Relaxed structures from a DFT study of gaseous RhH(PF3); name: hydrido(trifluorophosphine)rhodium

They can include metastable forms and fragments. An ion may have rearranged or come apart. Learned potentials proposed many of the starting structures.

The neutral form of RhH(PF3) (3 F, 1 H, 1 P and 1 Rh atoms, singlet), relaxed in ωB97X-D3(BJ):
6
pbc="F F F"
Rh -0.269 0.372 1.764
H -1.003 -0.91 1.403
F -0.956 0.17 -1.293
P 0.187 0.187 -0.223
F 1.101 1.266 -0.91
F 0.941 -1.085 -0.741

The cation of RhH(PF3) (3 F, 1 H, 1 P and 1 Rh atoms, charge +1, doublet), relaxed in ωB97X-D3(BJ):
6
pbc="F F F"
Rh -0.253 0.431 1.765
H -0.963 -0.863 1.445
F -1.006 0.157 -1.261
P 0.198 0.164 -0.325
F 1.098 1.238 -0.941
F 0.926 -1.128 -0.682

The anion of RhH(PF3) (3 F, 1 H, 1 P and 1 Rh atoms, charge -1, doublet), relaxed in ωB97X-D3(BJ):
6
pbc="F F F"
Rh -0.578 0.04 1.422
H -1.249 0.087 3.033
F -0.646 -0.499 -1.782
P 0.211 -0.015 -0.506
F 0.771 1.295 -1.259
F 1.491 -0.908 -0.908
